Relaxed structures: Fm-3m TiN(100) on P63/mmc Ru(10-10)

4 cells of TiN(100) on 3 of Ru(10-10), with [001] along [0001]; the film is strained by +0.8% and −4.3% in the plane and +0.9% along its normal. The learned potential PET-MAD placed the film on the substrate, for up to three pairs of terminations. DFT then relaxed up to 6 Å on each side of the interface, with the rest of the substrate held and the rest of the film rigid, and the same atoms of each slab alone.

The interface (24 N, 30 Ru and 24 Ti atoms), relaxed in r2SCAN+rVV10:
78
Lattice="0 4.2669 0 -8.0975 0 0 0 0 36" pbc="T T F"
Ru -8.097 3.196 6.554
Ru -5.397 3.196 6.554
Ru -2.698 3.196 6.554
Ru -6.746 1.063 7.215
Ru -4.047 1.063 7.215
Ru -1.348 1.063 7.215
Ru -6.749 3.199 8.739
Ru -4.05 3.199 8.739
Ru -1.35 3.199 8.739
Ru -5.399 1.065 9.509
Ru -2.699 1.065 9.509
Ru 0 1.065 9.509
Ru -5.399 3.2 11.093
Ru -2.7 3.2 11.093
Ru -0.001 3.2 11.093
Ru -4.045 1.066 11.841
Ru -6.757 1.066 11.86
Ru -1.358 1.066 11.875
Ru -6.792 3.199 13.408
Ru -4.035 3.199 13.385
Ru -1.35 3.199 13.48
Ru -5.425 1.065 14.104
Ru -2.708 1.065 14.239
Ru -8.093 1.065 14.268
Ru -5.411 3.198 15.665
Ru -2.705 3.198 15.728
Ru -0.03 3.198 15.763
Ru -4.131 1.064 16.375
Ru -6.711 1.064 16.485
Ru -1.413 1.064 16.618
Ti -5.636 3.195 18.21
Ti -1.585 3.195 18.378
N -5.663 1.061 18.667
Ti -3.604 1.061 18.736
N -1.592 1.061 18.744
Ti -7.681 1.061 18.79
N -7.669 3.195 18.906
N -3.628 3.195 18.887
N -7.681 1.061 20.895
Ti -5.656 1.061 20.914
N -3.636 1.061 20.88
Ti -1.614 1.061 20.92
Ti -7.673 3.194 20.897
N -5.658 3.194 20.933
Ti -3.642 3.195 20.87
N -1.611 3.194 20.897
Ti -7.688 1.06 23.036
Ti -3.637 1.06 23.038
N -5.661 1.061 23.063
N -1.612 1.061 23.064
N -7.686 3.194 23.075
Ti -5.658 3.194 23.069
N -3.636 3.194 23.071
Ti -1.615 3.194 23.056
N -7.686 1.061 25.183
Ti -5.662 1.062 25.216
N -3.637 1.061 25.183
Ti -1.613 1.062 25.216
Ti -7.686 3.195 25.216
N -5.661 3.194 25.183
Ti -3.638 3.195 25.216
N -1.613 3.194 25.183
Ti -7.688 1.059 27.305
N -5.663 1.059 27.328
Ti -3.64 1.059 27.305
N -1.614 1.059 27.328
N -7.687 3.192 27.328
Ti -5.664 3.192 27.305
N -3.638 3.192 27.328
Ti -1.615 3.192 27.305
Ti -5.663 1.058 29.327
Ti -1.614 1.058 29.327
Ti -7.687 3.192 29.327
Ti -3.638 3.192 29.327
N -7.686 1.062 29.535
N -3.637 1.062 29.535
N -5.662 3.195 29.535
N -1.613 3.195 29.535

The strained slab of Fm-3m TiN(100) alone (24 N and 24 Ti atoms), relaxed in r2SCAN+rVV10:
48
Lattice="0 4.2669 0 -8.0975 0 0 0 0 24" pbc="T T F"
N -5.711 1.059 6.62
N -1.662 1.059 6.62
N -7.735 3.193 6.62
N -3.687 3.193 6.62
Ti -7.735 1.059 6.8
Ti -3.687 1.059 6.8
Ti -5.711 3.193 6.8
Ti -1.662 3.193 6.8
N -7.735 1.059 8.794
Ti -5.711 1.059 8.84
N -3.687 1.059 8.794
Ti -1.662 1.059 8.84
Ti -7.735 3.193 8.84
N -5.711 3.193 8.794
Ti -3.687 3.193 8.84
N -1.662 3.193 8.794
Ti -7.735 1.06 10.903
Ti -3.687 1.059 10.903
Ti -5.711 3.193 10.903
Ti -1.662 3.193 10.903
N -5.711 1.06 10.962
N -1.662 1.06 10.962
N -7.735 3.193 10.962
N -3.687 3.193 10.962
N -7.735 1.059 13.051
Ti -5.711 1.06 13.084
N -3.686 1.059 13.051
Ti -1.662 1.06 13.084
Ti -7.735 3.193 13.084
N -5.71 3.193 13.051
Ti -3.687 3.193 13.084
N -1.662 3.193 13.051
Ti -7.738 1.057 15.173
N -5.712 1.057 15.196
Ti -3.689 1.057 15.173
N -1.663 1.057 15.196
N -7.736 3.191 15.196
Ti -5.713 3.191 15.173
N -3.688 3.191 15.196
Ti -1.664 3.191 15.173
Ti -5.712 1.056 17.195
Ti -1.663 1.056 17.195
Ti -7.736 3.19 17.195
Ti -3.687 3.19 17.195
N -7.735 1.06 17.403
N -3.687 1.06 17.403
N -5.711 3.194 17.403
N -1.662 3.194 17.403
